Relaxed surfaces of Sr5Pt2CuSb4AgCl2 (P2/m)

Miller indices refer to the conventional cell with roughly a = 7.9 Å, b = 4.5 Å, c = 22.8 Å, beta = 96.6°. A slab's termination, or an adsorbate's site, needn't be the most stable one. Unless it was free, the lattice is the bulk crystal's, which may come from another functional.

A (001) slab (2 Ag, 4 Cl, 2 Cu, 4 Pt, 8 Sb and 10 Sr atoms), relaxed in r2SCAN+rVV10:
30
Lattice="4.5203 0 0 0 7.9181 0 0 0 36.181" pbc="T T F"
Cl 0 2.63 7.609
Cl 2.26 6.599 7.755
Sr 0 0.064 9.013
Sr 2.26 3.911 9.004
Sb 2.26 1.366 11.297
Sb 0 5.218 11.259
Pt 0 2.635 11.395
Ag 2.26 6.613 11.39
Sr 0 0.015 13.588
Sr 2.26 3.953 13.627
Pt 0 5.258 15.841
Sb 2.26 6.648 15.827
Cu 2.26 1.319 15.851
Sb 0 2.59 15.857
Sr 0 0 18.09
Sr 2.26 3.959 18.09
Pt 0 2.661 20.34
Sb 0 5.328 20.324
Cu 2.26 6.599 20.33
Sb 2.26 1.27 20.354
Sr 2.26 3.965 22.554
Sr 0 7.903 22.592
Ag 2.26 1.305 24.791
Pt 0 5.283 24.786
Sb 0 2.7 24.922
Sb 2.26 6.552 24.884
Sr 2.26 4.007 27.177
Sr 0 7.854 27.168
Cl 2.26 1.319 28.426
Cl 0 5.288 28.572

A (21-1) slab (8 Ag, 16 Cl, 8 Cu, 16 Pt, 32 Sb and 40 Sr atoms), relaxed in r2SCAN+rVV10 with the first 49 atoms held:
120
Lattice="12.0178 0 0 -5.1442 22.7507 0 0 0 28.7205" pbc="T T F"
Sb 4.336 20.512 12.016
Pt 6.885 6.725 12.094
Ag 4.312 16.088 12.18
Sb 6.911 2.276 12.316
Cl 4.28 12.539 12.298
Sr 4.338 9.116 12.513
Pt 1.721 20.545 12.46
Sb 1.693 15.98 12.625
Sr 4.315 4.52 12.686
Sr 4.309 0.065 12.873
Sb 1.78 6.9 13.12
Sr -0.842 18.36 13.059
Sr -0.865 13.764 13.232
Pt 1.752 2.335 13.285
Cl -0.807 10.341 13.447
Sb -3.437 20.604 13.429
Ag -0.838 6.792 13.565
Sb 11.155 2.368 13.729
Pt -3.412 16.155 13.651
Cl 8.627 12.457 13.835
Sr 8.583 9.22 13.926
Cu 6.042 20.622 13.96
Sr 8.607 4.627 14.153
Sb 6.07 16.059 14.19
Sr 8.617 0.129 14.36
Sb 6.021 6.95 14.53
Sr 3.483 18.382 14.567
Cu 6.049 2.387 14.76
Sr 3.508 13.789 14.795
Cl 3.464 10.552 14.885
Sb 0.936 20.642 14.991
Pt 3.485 6.854 15.07
Ag 0.911 16.217 15.155
Sb 3.51 2.405 15.292
Cl 0.88 12.668 15.273
Pt -1.679 20.674 15.435
Sr 0.938 9.246 15.488
Sb -1.708 16.11 15.601
Sr 0.914 4.649 15.662
Sr 0.908 0.194 15.848
Sr 7.776 18.489 16.034
Sb 10.398 7.029 16.095
Sr 7.752 13.893 16.208
Pt 10.369 2.465 16.261
Cl 7.811 10.471 16.423
Sb 5.18 20.733 16.404
Ag 7.779 6.921 16.541
Pt 5.205 16.284 16.626
Sb 7.754 2.497 16.705
Sb 0.074 15.48 7.83
Cl -1.681 10.068 8.746
Sr 3.35 0.049 8.834
Pt 2.411 15.812 8.831
Sr -1.636 18.105 8.839
Sr -1.899 13.121 8.95
Sb -4.086 20.382 8.9
Cu 0.472 2.16 9.233
Cl 7.455 12.162 9.165
Sb 10.033 2.287 9.332
Ag 7.536 16.086 9.343
Sb 4.918 15.633 9.521
Sr 7.707 9.2 9.69
Pt 5.5 20.426 9.777
Sr 7.49 4.378 9.92
Sb 5.344 6.889 9.956
Sr 2.642 22.673 10.126
Sr 2.597 18.32 10.241
Cl 2.64 10.241 10.284
Sr 2.491 13.307 10.265
Pt 0.099 15.908 10.423
Sb -0.033 20.518 10.454
Pt 4.974 2.096 10.614
Sb 2.431 2.556 10.706
Ag 2.805 6.483 10.659
Cl -0.102 12.208 10.91
Sr 0.058 9.18 10.976
Cu -2.599 20.498 10.985
Sb -2.479 15.794 11.152
Sr -0.14 4.519 11.275
Sr 6.832 22.746 11.344
Sb 9.427 6.879 11.491
Sr 6.899 18.274 11.564
Sr 6.86 13.665 11.717
Cu 9.445 2.291 11.805
Cl 6.838 10.492 12.031
Cl 5.252 12.526 16.717
Cu 2.637 20.723 16.926
Sr 5.135 4.785 17.023
Sr 5.193 9.392 16.999
Sb 2.635 16.137 17.255
Sr 5.199 0.273 17.439
Sr 0.168 18.513 17.457
Sb 2.823 7.213 17.604
Cl -0.151 10.82 17.727
Sr -0.032 13.86 17.72
Cu 2.681 2.598 17.787
Pt 0.253 7.167 17.969
Sb -2.386 20.589 18
Ag -2.75 16.54 18.073
Pt 7.073 20.834 18.079
Sb 0.12 2.515 18.235
Sr 9.576 0.29 18.606
Cl -2.674 12.976 18.606
Pt 9.567 7.236 18.654
Sr 9.301 10.069 18.831
Sb 6.718 16.095 18.756
Sr 4.594 18.628 18.8
Sr 9.301 4.416 18.887
Pt 6.627 2.608 18.959
Sr 4.281 13.804 19.03
Sb 6.999 7.361 19.187
Sb 2.043 20.749 19.381
Cl 4.454 10.82 19.539
Cu -0.415 20.767 19.507
Sr 1.754 9.785 19.569
Sr 1.677 4.986 19.781
Sb 4.218 2.797 19.896
Cl 1.629 12.853 19.905
Ag 5.814 5.079 20.027
Sb -0.611 7.482 20.455

A (31-1) slab (10 Ag, 20 Cl, 10 Cu, 20 Pt, 40 Sb and 50 Sr atoms), relaxed in r2SCAN+rVV10:
150
Lattice="15.7033 0 0 -5.2381 22.7293 0 0 0 24.6295" pbc="T T F"
Ag 8.011 4.636 7.044
Sb 8.794 15.752 7.313
Cl 6.591 10.36 7.424
Cl -1.042 10.454 7.393
Cl 3.637 12.197 7.407
Cl 11.78 12.321 7.39
Sb 6.607 2.281 7.541
Sb 9.252 6.976 7.515
Sb 1.214 15.845 7.53
Sb 1.511 6.806 7.555
Sb 3.92 20.486 7.601
Sr 12.057 9.17 7.735
Sr 6.28 13.438 7.688
Sr 3.958 9.291 7.833
Sr -1.289 13.389 7.821
Ag 11.38 16.028 7.831
Sb -3.76 20.467 7.778
Sb 14.263 2.308 7.854
Sr 6.449 18.157 7.884
Sr 11.721 0.042 8.021
Sr 3.986 0.075 8.047
Sr 4.114 4.63 8.043
Sr 11.698 4.566 7.984
Pt 3.749 15.941 8.016
Sr -1.279 18.164 7.989
Pt 9.15 2.337 8.19
Pt -1.033 6.818 8.16
Cu 1.505 20.49 8.164
Pt 9.369 20.453 8.237
Cu 1.016 2.334 8.255
Pt 10.358 6.815 9.843
Sr 0.028 9.143 9.844
Sr 7.885 9.179 9.839
Cl 10.542 10.403 9.847
Sr 10.436 13.477 9.759
Sr 2.583 13.573 9.834
Pt -0.039 15.909 9.809
Pt 5.374 2.342 9.874
Cl 7.758 12.328 9.908
Ag 8.021 15.868 9.875
Sr 2.61 18.1 9.95
Pt 5.137 20.433 9.905
Sr 7.91 0.047 10.046
Sr 0.011 4.674 10.037
Ag 2.663 6.866 10.025
Sb -2.668 15.744 9.969
Sb 5.3 15.718 10.021
Sr 10.446 18.184 10.012
Sr 10.449 22.711 10.039
Cu 13.136 2.313 10.101
Sb 2.686 2.367 10.127
Sb 5.407 6.945 10.072
Sb 12.988 6.98 10.08
Cl 2.694 10.343 10.118
Cl -0.026 12.261 10.07
Cu -2.669 20.459 10.073
Sb -0.07 20.458 10.105
Sr 7.923 4.599 10.173
Sb 7.769 20.385 10.217
Sb 10.596 2.307 10.291
Sb 1.189 15.82 12.15
Pt 11.705 15.898 12.234
Sr 3.948 -0.001 12.315
Sr 11.8 -0.001 12.315
Pt 1.269 2.305 12.337
Sb 6.547 2.27 12.309
Cu 9.133 2.292 12.336
Sb 14.353 2.342 12.334
Sr 11.826 4.706 12.333
Ag -1.234 6.866 12.34
Sb 9.269 6.979 12.263
Sr 11.746 9.303 12.276
Cl -1.243 10.226 12.338
Cl 11.643 12.37 12.268
Cl 3.901 12.502 12.292
Sr -1.416 13.59 12.256
Ag 3.892 15.862 12.29
Sr 6.535 18.022 12.297
Sr -1.388 18.073 12.272
Pt 1.389 20.423 12.293
Sb 4.008 20.387 12.295
Cu 9.228 20.436 12.294
Sb -3.889 20.458 12.321
Sr 4.046 4.655 12.358
Pt 6.656 6.83 12.396
Sr 4.074 9.138 12.374
Cl 6.718 10.358 12.361
Sr 6.615 13.425 12.354
Sb 9.093 15.749 12.367
Sb 1.469 6.909 12.479
Sb 7.766 20.421 14.338
Sb 10.592 2.343 14.413
Sb 2.728 2.271 14.525
Cl -0.036 12.385 14.511
Sb 5.373 15.748 14.549
Sr 10.438 18.129 14.457
Sb -0.028 20.361 14.502
Cu 5.225 20.415 14.529
Sr 7.912 0.017 14.591
Cu 5.327 2.269 14.557
Sr 7.916 4.544 14.617
Sb 13.062 7.01 14.608
Cl 2.684 10.467 14.559
Sb -2.749 15.783 14.558
Ag -0.005 15.862 14.604
Sr 2.647 18.054 14.593
Sr 10.452 22.681 14.584
Pt 13.224 2.296 14.724
Sr 0.048 4.629 14.68
Sb 5.326 6.984 14.661
Cl 10.604 10.4 14.721
Pt 2.697 6.819 14.821
Ag 10.34 6.86 14.755
Sr 0.075 9.155 14.796
Cl 7.82 12.325 14.782
Sr 10.476 13.549 14.79
Sr 2.63 13.585 14.785
Pt 8.003 15.913 14.787
Pt -2.716 20.386 14.756
Sr 7.925 9.251 14.871
Pt 8.992 2.275 16.393
Cu 1.642 20.394 16.375
Pt 9.211 20.391 16.439
Cu 1.153 2.238 16.466
Pt 3.691 15.91 16.47
Sr 3.937 4.564 16.641
Pt -1.091 6.787 16.613
Sr -1.456 18.098 16.587
Sr 6.663 18.162 16.646
Sr -1.328 22.653 16.582
Sr 6.641 22.686 16.609
Sr 11.912 4.571 16.745
Ag 6.981 6.7 16.799
Sr 3.947 9.339 16.809
Sr -1.3 13.437 16.797
Sb 4.098 20.42 16.776
Sb 6.418 2.261 16.851
Sr 12.081 9.29 16.942
Sr 6.304 13.559 16.894
Sb 14.441 2.242 17.029
Sb 1.444 6.883 17.099
Sb 9.11 15.752 17.115
Sb 1.147 15.922 17.074
Sb -3.949 20.447 17.089
Cl 6.581 10.407 17.24
Cl -0.979 10.531 17.223
Cl 3.7 12.274 17.237
Cl 11.771 12.368 17.206
Sb 9.567 6.976 17.316
Ag 10.35 18.092 17.585

A (21-2) slab (8 Ag, 16 Cl, 8 Cu, 16 Pt, 32 Sb and 40 Sr atoms), relaxed in r2SCAN+rVV10 with the first 53 atoms held:
120
Lattice="12.0178 0 0 3.4731 23.0726 0 0 0 28.7832" pbc="T T F"
Sb 12.128 3.401 12.088
Sr 9.532 5.674 12.165
Cl 4.41 11.545 12.169
Sb 11.287 17.31 12.169
Sr 8.7 19.663 12.243
Sb 6.997 8.089 12.288
Cl 13.844 13.693 12.281
Sb 6.153 21.958 12.372
Ag 4.379 8.04 12.744
Sr 1.782 10.495 12.788
Pt 3.538 22.047 12.808
Sr 9.526 1.28 12.925
Pt 6.969 3.585 13.041
Sr 8.725 15.137 13.061
Ag 6.128 17.592 13.105
Sb 4.354 3.674 13.477
Sr 1.806 5.969 13.606
Cl 8.681 11.939 13.568
Sb 3.509 17.543 13.561
Sb 11.238 8.322 13.681
Cl 6.096 14.087 13.68
Sr 12.993 19.958 13.684
Sb 10.397 22.231 13.761
Pt 8.702 8.296 14.228
Sr 6.155 10.721 14.335
Cu 7.858 22.318 14.286
Sr 1.817 1.536 14.392
Sr 12.969 15.423 14.449
Cu 11.266 3.826 14.497
Pt 10.422 17.848 14.555
Sb 8.727 3.913 15.022
Sr 6.131 6.186 15.099
Cl 13.028 12.057 15.103
Sb 7.886 17.822 15.103
Sb 3.597 8.601 15.222
Cl 10.443 14.205 15.215
Sr 5.3 20.175 15.177
Sb 14.77 22.47 15.306
Ag 12.996 8.552 15.678
Sr 10.399 11.006 15.722
Pt 12.155 22.559 15.742
Sr 6.125 1.792 15.859
Pt 3.568 4.097 15.975
Sr 5.324 15.649 15.995
Ag 2.728 18.104 16.039
Sb 0.953 4.186 16.411
Sr 10.424 6.481 16.54
Cl 5.28 12.451 16.502
Sb 12.127 18.054 16.495
Sb 7.837 8.833 16.615
Cl 2.696 14.599 16.614
Sr 9.592 20.47 16.618
Sb 6.996 22.743 16.695
Cl 3.183 10.982 8.183
Sr 12.839 9.556 8.691
Sb 13.922 16.703 8.759
Sr 8.573 0.855 8.915
Cu 5.632 2.918 9.035
Sb 3.168 3.039 9.096
Sb 10.252 7.62 9.127
Cl 7.453 11.132 9.285
Sb 9.721 21.615 9.289
Sr 12.574 5.147 9.424
Sr 12.075 19.266 9.548
Pt 4.236 16.933 9.757
Ag 7.837 6.615 9.897
Sr 5.123 9.85 9.926
Sr 1.01 0.765 10.208
Pt 7.3 21.547 10.167
Sr 12.009 14.556 10.3
Sb 7.592 3.629 10.402
Ag 9.317 16.986 10.357
Sb 6.704 17.383 10.401
Pt 10.125 3.063 10.453
Cl 12.015 11.553 10.495
Cl 9.344 13.785 10.625
Sr 4.91 5.453 10.793
Sb 2.499 7.731 10.803
Sb 13.773 21.836 10.812
Sr 4.252 19.595 10.924
Pt 11.898 7.795 11.155
Sr 9.359 10.258 11.206
Cu 11.215 21.899 11.348
Sr 5.149 1.046 11.427
Pt 13.897 17.233 11.35
Cu 2.628 3.325 11.576
Sr 4.368 14.753 11.561
Pt 5.336 8.817 17.161
Cu 4.46 22.761 17.214
Sr 10.469 2.072 17.419
Cu 7.921 4.379 17.481
Sr 9.78 15.696 17.578
Pt 2.667 9.192 17.747
Pt 7.245 18.337 17.662
Sb 5.347 4.322 17.93
Sr 2.143 12.052 17.861
Cl 9.498 12.48 18.036
Sb 4.564 18.474 18.024
Sr 13.918 20.707 17.985
Sb 12.108 9.291 18.219
Sr 2.597 6.393 18.288
Sb 11.458 23.036 18.32
Cl 7.023 14.641 18.351
Pt 8.86 22.987 18.404
Sr 6.924 11.474 18.468
Sr 2.753 2.224 18.598
Pt 11.881 4.57 18.657
Sr 14.014 16.374 18.809
Cl 12.214 14.234 18.935
Sr 6.873 6.932 19.182
Sr 6.558 20.936 19.348
Ag 11.03 7.134 19.459
Sb 9.461 4.828 19.567
Sb 4.469 9.395 19.594
Sb 9.046 18.424 19.574
Ag 10.301 20.823 19.573
Sb 3.899 23.065 19.657
Cu 9.992 0.108 19.8
Sr 6.217 16.654 20.086
Cl 3.886 15.063 20.484

A (112) slab (6 Ag, 12 Cl, 6 Cu, 12 Pt, 24 Sb and 30 Sr atoms), relaxed in r2SCAN+rVV10 with the first 30 atoms held:
90
Lattice="9.1175 0 0 2.1836 24.5069 0 0 0 26.0344" pbc="T T F"
Sr 4.493 18.905 11.345
Sr 9.074 18.861 11.341
Pt 2.309 1.595 11.44
Cu 6.852 1.586 11.427
Pt 2.226 16.349 11.725
Ag 6.804 16.342 11.734
Cl 2.298 9.982 12.009
Cl 6.807 10.13 12.038
Sb 9.1 1.13 12.627
Sb 4.627 1.084 12.661
Sr 4.597 8.393 12.784
Sr 9.072 8.451 12.755
Sb 4.472 15.749 12.866
Sb 9.121 15.74 12.918
Sr 4.501 23.039 13.017
Sr 9.06 23.039 13.017
Sb 6.816 5.832 13.117
Sb 2.347 5.822 13.168
Sr 6.865 13.12 13.279
Sr 2.222 13.178 13.25
Sb 6.836 20.441 13.407
Sb 2.192 20.488 13.373
Cl 9.13 11.441 13.996
Cl 4.521 11.589 14.025
Pt 4.593 5.222 14.309
Ag 9.133 5.229 14.3
Pt 4.51 19.977 14.594
Cu 9.084 19.985 14.607
Sr 2.326 2.666 14.689
Sr 6.863 2.711 14.694
Ag 9.109 17.797 7.966
Sr 2.376 20.079 8.049
Pt 4.533 2.578 8.125
Cu 9.099 2.908 8.109
Cl 4.536 11.58 8.101
Cl 9.099 11.623 8.16
Sr 6.658 20.095 8.213
Pt 4.518 17.757 8.542
Sb 6.894 2.342 9.022
Sb 6.874 16.934 9.047
Sb 2.224 2.752 9.098
Sr 2.273 10.027 9.143
Sr 6.81 10.054 9.171
Sb 2.185 17.003 9.195
Sb 9.026 7.398 9.417
Sb 4.628 7.378 9.465
Sr 2.281 24.497 9.525
Sr 6.7 24.478 9.544
Sr 9.133 14.423 9.609
Sr 4.485 14.541 9.583
Sb 9.136 21.872 9.649
Sb 4.425 21.958 9.751
Cl 2.289 12.845 10.359
Cl 6.776 12.965 10.361
Ag 2.26 6.752 10.59
Pt 6.834 6.86 10.693
Sr 4.64 4.231 10.917
Pt 6.804 21.432 10.92
Sr 9.052 4.307 10.991
Cu 2.193 21.426 10.981
Sr 6.884 17.264 15.044
Pt 0.015 0.139 15.114
Cu 4.626 0.145 15.053
Sr 2.179 17.341 15.117
Pt 9.102 14.711 15.341
Ag 4.559 14.819 15.444
Cl 9.16 8.606 15.674
Cl 4.53 8.726 15.675
Sb 4.578 24.121 16.284
Sr 6.804 7.149 16.426
Sb 8.984 24.207 16.385
Sr 2.334 7.031 16.451
Sr 2.303 21.601 16.491
Sr 6.722 21.581 16.51
Sb 2.191 14.193 16.569
Sb 6.911 14.174 16.618
Sb 4.634 4.568 16.839
Sr 4.546 11.544 16.892
Sr 9.127 11.517 16.863
Sb 4.595 18.819 16.937
Sb 9.062 4.637 16.987
Sb 9.043 19.229 17.013
Pt 2.301 3.814 17.493
Sr 0.161 1.476 17.822
Cl 6.838 9.949 17.874
Cl 2.283 9.992 17.933
Cu 6.837 18.663 17.926
Pt 2.286 18.994 17.909
Sr 4.443 1.492 17.986
Ag 6.827 3.775 18.068

A (010) slab (6 Ag, 12 Cl, 6 Cu, 12 Pt, 24 Sb and 30 Sr atoms), relaxed in r2SCAN+rVV10 with the first 30 atoms held:
90
Lattice="7.9181 0 0 -2.6467 22.7293 0 0 0 26.7007" pbc="T T F"
Sr 0 0 12.22
Sb 5.328 2.233 12.22
Pt 2.659 2.251 12.22
Sr -0.015 4.502 12.22
Pt 5.289 6.688 12.22
Sb 2.702 6.818 12.22
Sr -0.053 9.101 12.22
Cl 5.257 10.39 12.22
Cl 0.014 12.339 12.22
Sr 5.324 13.628 12.22
Sb 2.569 15.912 12.22
Pt -0.018 16.041 12.22
Sr 5.287 18.227 12.22
Sb -0.056 20.496 12.22
Pt 2.613 20.479 12.22
Sr 3.959 0 14.48
Cu 6.6 2.238 14.48
Sb 1.271 2.264 14.48
Sr 3.968 4.46 14.48
Ag 1.308 6.691 14.48
Sb 6.558 6.807 14.48
Sr 4.004 9.059 14.48
Cl 1.356 10.242 14.48
Cl 3.915 12.487 14.48
Sr 1.268 13.671 14.48
Sb -1.286 15.922 14.48
Ag 3.963 16.039 14.48
Sr 1.303 18.27 14.48
Cu -1.328 20.491 14.48
Sb 4.001 20.466 14.48
Sb 2.459 6.92 7.284
Sb 2.813 15.809 7.284
Cl 5.131 10.495 7.396
Cl 0.14 12.234 7.396
Sb 5.397 2.26 7.623
Sb -0.125 20.469 7.623
Sr -0.041 4.555 7.742
Sr -0.175 9.249 7.699
Sr 5.447 13.481 7.699
Sr 5.312 18.174 7.742
Sr 0 0 7.795
Pt 4.904 6.716 8.122
Pt 0.367 16.013 8.122
Pt 2.834 2.229 8.162
Pt 2.438 20.501 8.162
Ag 1.451 6.766 9.793
Sr 3.987 9.166 9.767
Sr 1.284 13.564 9.767
Ag 3.82 15.964 9.793
Sr 3.959 0 9.925
Cu 6.485 2.255 9.92
Sr 3.948 4.487 9.906
Cl 1.298 10.3 9.935
Cl 3.973 12.429 9.935
Sr 1.323 18.243 9.906
Cu -1.214 20.474 9.92
Sb 6.639 6.925 9.992
Sb -1.367 15.804 9.992
Sb 1.131 2.299 10.057
Sb 4.14 20.431 10.057
Sr 0 0 16.742
Pt 2.653 2.276 16.73
Sb 5.318 2.258 16.66
Cl 5.245 10.461 16.694
Cl 0.027 12.268 16.694
Sb -0.046 20.472 16.66
Pt 2.619 20.454 16.73
Sr -0.024 4.581 16.801
Pt 5.305 6.78 16.782
Sb 2.676 6.956 16.812
Sb 2.596 15.773 16.812
Pt -0.033 15.949 16.782
Sr 5.295 18.149 16.801
Sr -0.07 9.145 16.876
Sr 5.342 13.585 16.876
Cu 6.914 2.252 18.602
Cu -1.642 20.478 18.602
Sr 3.959 0 18.674
Sr 3.964 4.534 18.698
Sr 1.308 18.195 18.698
Ag 1.011 6.741 18.947
Sr 3.914 9.348 18.911
Sr 1.358 13.381 18.911
Ag 4.26 15.988 18.947
Sb 1.43 2.294 19.076
Sb 3.842 20.435 19.076
Sb 6.277 6.917 19.217
Sb -1.005 15.812 19.217
Cl 1.212 10.366 19.277
Cl 4.059 12.364 19.277

A (011) slab (6 Ag, 12 Cl, 6 Cu, 12 Pt, 24 Sb and 30 Sr atoms), relaxed in r2SCAN+rVV10 with the first 32 atoms held:
90
Lattice="7.9181 0 0 -2.6467 23.1744 0 0 0 28.5103" pbc="T T F"
Cl 5.257 10.191 11.943
Sr 1.312 22.734 12.133
Cl 0.014 12.102 12.323
Sb 1.271 1.779 12.575
Cu 6.6 1.754 12.57
Sr 5.324 13.366 12.575
Sr 3.968 3.933 13.003
Sb 2.569 15.606 13.02
Pt -0.018 15.733 13.046
Ag 1.308 6.121 13.439
Sb 6.558 6.236 13.461
Sr 5.287 17.877 13.472
Sr 4.004 8.444 13.9
Sb -0.056 20.102 13.915
Pt 2.613 20.085 13.911
Cl 1.356 9.605 14.131
Sr 5.271 22.293 14.35
Cl 3.915 11.806 14.569
Pt 2.659 1.326 14.789
Sb 5.328 1.309 14.786
Sr 1.268 12.967 14.8
Sr -0.015 3.534 15.228
Sb -1.286 15.175 15.239
Ag 3.963 15.29 15.262
Pt 5.289 5.678 15.655
Sb 2.702 5.805 15.68
Sr 1.303 17.478 15.697
Sr -0.053 8.045 16.125
Sb 4.001 19.632 16.125
Cu -1.328 19.657 16.13
Cl 5.257 9.309 16.377
Sr 1.312 21.852 16.567
Cl -0.523 12.584 7.929
Sb 1.408 2.599 8.037
Sr 5.582 14.63 8.136
Sb 2.677 16.534 8.117
Sr 3.845 0.24 8.188
Cu 6.908 2.488 8.528
Sb 6.419 7.084 8.732
Sr 3.977 4.782 8.851
Ag 1.14 7.046 9.098
Pt 0.29 16.273 9.082
Sr 5.081 18.77 9.113
Sb -0.205 20.8 9.366
Sr 4.147 9.404 9.513
Cl 1.531 10.427 9.653
Cl 4.187 12.63 9.792
Pt 2.387 20.961 9.861
Sr 1.286 13.519 9.975
Sr -2.588 23.124 9.987
Pt 2.649 2.176 10.342
Sb 5.324 2.166 10.432
Ag 3.714 16.072 10.585
Sr 0 4.5 10.73
Sb -1.471 16.148 10.933
Pt 5.401 6.622 11.114
Sb 2.767 6.733 11.241
Sr 1.273 18.313 11.207
Sr -0.022 8.958 11.577
Cu -1.253 20.513 11.677
Sb 4.087 20.517 11.771
Cl -0.077 11.247 16.669
Sb 1.165 0.835 16.89
Cu 6.512 0.886 17.052
Sr 5.216 12.524 17.121
Sr 3.953 2.873 17.356
Sb 2.584 14.722 17.498
Pt -0.056 14.832 17.546
Sb 6.684 5.214 17.825
Sr 5.24 16.974 17.774
Ag 1.446 5.455 18.054
Sb 0.005 19.339 18.264
Pt 4.18 5.553 18.379
Pt 2.672 19.145 18.362
Pt 2.841 0.502 18.814
Sr 5.212 21.434 18.811
Sr 3.901 8.347 18.886
Cl 0.995 9.041 18.938
Sr 1.115 12.145 19.065
Sb 5.441 0.519 19.327
Cl 3.783 11.221 19.256
Sr 0.395 2.49 19.593
Sb -1.304 14.277 19.781
Sr 1.26 16.697 19.822
Cu -1.561 18.751 20.1
Sb 2.647 5.114 20.467
Sr -0.177 6.942 20.505
Sb 3.919 18.778 20.657
Ag 5.325 16.414 20.767
Cl 5.713 8.71 21.045

A (100) slab (4 Ag, 8 Cl, 4 Cu, 8 Pt, 16 Sb and 20 Sr atoms), relaxed in r2SCAN+rVV10 with the first 39 atoms held:
60
Lattice="4.5203 0 0 0 22.8829 0 0 0 34.8487" pbc="T T F"
Cu 2.26 20.507 12.441
Sr 0 9.046 12.492
Sb 2.26 15.964 12.928
Sr 0 4.474 12.987
Sr 0 0 13.492
Sr 0 18.409 13.997
Sb 2.26 6.919 14.056
Cu 2.26 2.376 14.542
Sr 0 13.837 14.492
Cl 0 10.629 14.933
Sb 2.26 20.781 15.016
Pt 0 6.947 15.33
Ag 2.26 16.388 15.565
Sb 0 2.518 15.807
Cl 2.26 12.866 16.023
Sr 2.26 9.451 16.332
Pt 0 20.955 16.393
Sr 2.26 4.886 16.899
Sb 0 16.423 16.965
Sr 2.26 0.458 17.424
Sb 0 7.375 17.884
Sr 2.26 18.912 17.95
Pt 0 2.844 18.456
Sr 2.26 14.348 18.516
Cl 2.26 10.932 18.825
Sb 0 21.281 19.042
Ag 2.26 7.41 19.284
Pt 0 16.851 19.519
Sb 2.26 3.017 19.833
Cl 0 13.17 19.916
Cu 2.26 21.423 20.306
Sr 0 9.962 20.357
Sb 2.26 16.88 20.793
Sr 0 5.39 20.851
Sr 0 0.916 21.357
Sb 2.26 7.835 21.921
Sr 0 19.325 21.862
Cu 2.26 3.291 22.407
Sr 0 14.752 22.357
Ag 2.26 15.62 7.7
Sb 0 15.413 8.996
Sr 2.26 22.582 10.052
Sr 2.26 17.851 10.236
Sr 2.26 13.458 10.642
Cl 2.26 9.712 10.839
Pt 0 1.778 10.976
Sb 0 20.337 11.1
Pt 0 15.886 11.562
Sb 2.26 2.28 11.99
Cl 0 12.2 12.005
Sb 2.26 21.692 22.8
Cl 0 11.598 22.867
Pt 0 7.943 23.265
Sb 0 3.427 23.553
Pt 0 21.626 23.858
Cl 2.26 14.126 23.998
Sr 2.26 10.279 24.195
Sr 2.26 5.783 24.589
Sb 0 8.098 25.851
Ag 2.26 8.584 27.083

A (11-2) slab (6 Ag, 12 Cl, 6 Cu, 12 Pt, 24 Sb and 30 Sr atoms), relaxed in r2SCAN+rVV10 with the first 42 atoms held:
90
Lattice="9.1175 0 0 2.3369 23.6512 0 0 0 29.2117" pbc="T T F"
Sr 2.348 11.995 12.064
Sr 6.992 11.968 12.122
Sr 2.405 21.535 12.062
Sr 6.986 21.497 12.085
Sb 2.412 0.364 12.74
Sb 6.885 0.38 12.685
Sb 4.618 5.063 12.699
Sb 9.262 5.047 12.754
Sr 2.375 17.11 13.317
Sr 6.961 7.543 13.377
Sr 2.381 7.581 13.354
Sr 7.018 17.083 13.375
Ag 4.716 19.755 13.946
Pt 9.255 19.755 13.935
Pt 0.085 0.729 13.961
Cu 4.66 0.743 13.966
Sb 4.741 10.178 14.008
Sb 9.21 10.154 13.962
Cl 6.96 13.962 14.238
Cl 2.451 13.828 14.306
Sr 2.394 3.256 14.606
Sr 6.953 3.256 14.606
Cl 4.674 16.336 14.905
Cl 9.283 16.201 14.974
Cu 9.246 5.769 15.245
Sb 2.384 19.985 15.203
Sb 7.033 20.009 15.25
Pt 4.703 5.784 15.25
Ag 2.41 10.408 15.265
Pt 6.988 10.408 15.277
Sr 9.225 13.081 15.837
Sr 9.282 22.62 15.834
Sr 4.751 13.053 15.895
Sr 4.745 22.583 15.858
Sb 0.17 1.449 16.513
Sb 4.644 1.465 16.458
Sb 2.377 6.148 16.472
Sb 7.021 6.133 16.527
Sr 4.72 8.628 17.15
Sr 9.257 8.666 17.126
Sr 4.777 18.168 17.147
Sr 9.251 18.196 17.089
Cu 4.584 3.81 8.255
Sb 6.917 3.993 9.035
Sb 2.279 4.034 9.074
Sb 4.602 20.198 9.466
Sr 4.416 16.971 9.606
Sr 9.15 6.503 9.713
Sr 4.672 6.584 9.695
Sr 9.227 15.969 10.016
Sb 2.275 8.982 10.148
Ag 6.956 19.026 10.072
Sb 7.008 9.069 10.241
Cl 4.7 12.623 10.593
Pt 2.583 18.937 10.551
Pt 4.715 22.534 10.6
Cl 9.151 13.221 10.655
Sr 4.62 2.174 10.888
Sr 9.194 2.192 10.933
Cl 6.534 15.595 10.916
Cl 2.664 15.262 11.057
Ag 4.602 9.443 11.412
Cu 2.37 4.715 11.491
Pt 6.94 4.702 11.544
Pt 9.223 9.329 11.501
Sb 9.249 18.79 11.47
Cu 2.418 1.797 17.721
Pt 6.966 1.81 17.667
Sb 6.994 11.373 17.742
Pt 7.021 20.834 17.711
Ag 2.523 20.72 17.8
Cl 4.462 14.902 18.154
Sr 4.712 4.32 18.279
Sr 9.286 4.338 18.324
Cl 9.71 14.569 18.296
Pt 2.41 7.63 18.612
Cl 7.092 16.943 18.557
Cl 2.426 17.54 18.619
Pt 4.543 11.226 18.66
Sb 9.235 21.094 18.97
Ag 9.287 11.137 19.14
Sb 4.851 21.181 19.063
Sr 7.016 14.194 19.196
Sr 4.756 0.009 19.499
Sr 2.454 23.579 19.517
Sr 2.709 13.192 19.606
Sb 2.523 9.965 19.745
Sb 2.51 2.478 20.137
Sb 6.99 2.519 20.177
Cu 9.322 2.702 20.957
